Relaxed crystal structures

LaNbO4 (P2/c), relaxed in r2SCAN:
{"group": "P2/c", "cell": {"a": 5.299, "b": 5.711, "c": 5.497, "beta": 95.76}, "sites": [["La", "2e", 0, 0.7604, 0.25], ["Nb", "2f", 0.5, 0.31, 0.25], ["O", "4g", 0.275, 0.4393, 0.4834], ["O", "4g", 0.2627, 0.0981, 0.1105]]}

LaNbO4 (P21/c), relaxed in r2SCAN:
{"group": "P2_1/c", "cell": {"a": 7.616, "b": 5.529, "c": 7.979, "beta": 100.71}, "sites": [["La", "4e", 0.3481, 0.7666, 0.1024], ["Nb", "4e", 0.1658, 0.2707, 0.3243], ["O", "4e", 0.1673, 0.1577, 0.0533], ["O", "4e", 0.0522, 0.5793, 0.2075], ["O", "4e", 0.383, 0.4883, 0.3347], ["O", "4e", 0.3357, 0.013, 0.3643]]}

LaNbO4 (C2/c), relaxed in r2SCAN:
{"group": "I2/c", "cell": {"a": 5.396, "b": 23.032, "c": 5.374, "beta": 93.56}, "sites": [["La", "4e", 0, 0.4388, 0.25], ["La", "4e", 0, 0.6896, 0.25], ["Nb", "4e", 0, 0.9285, 0.25], ["Nb", "4e", 0, 0.176, 0.25], ["O", "8f", 0.7687, 0.0224, 0.5925], ["O", "8f", 0.7838, 0.109, 0.9694], ["O", "8f", 0.2488, 0.1415, 0.0512], ["O", "8f", 0.1466, 0.2264, 0.4857]]}

LaTaO4 (C2/c), relaxed in r2SCAN:
{"group": "I2/c", "cell": {"a": 5.452, "b": 22.988, "c": 5.309, "beta": 95.5}, "sites": [["La", "4e", 0, 0.4403, 0.25], ["La", "4e", 0, 0.6914, 0.25], ["Ta", "4e", 0, 0.9226, 0.25], ["Ta", "4e", 0, 0.1728, 0.25], ["O", "8f", 0.7666, 0.0251, 0.6076], ["O", "8f", 0.7855, 0.1096, 0.9906], ["O", "8f", 0.2363, 0.1408, 0.0284], ["O", "8f", 0.1476, 0.2263, 0.4836]]}
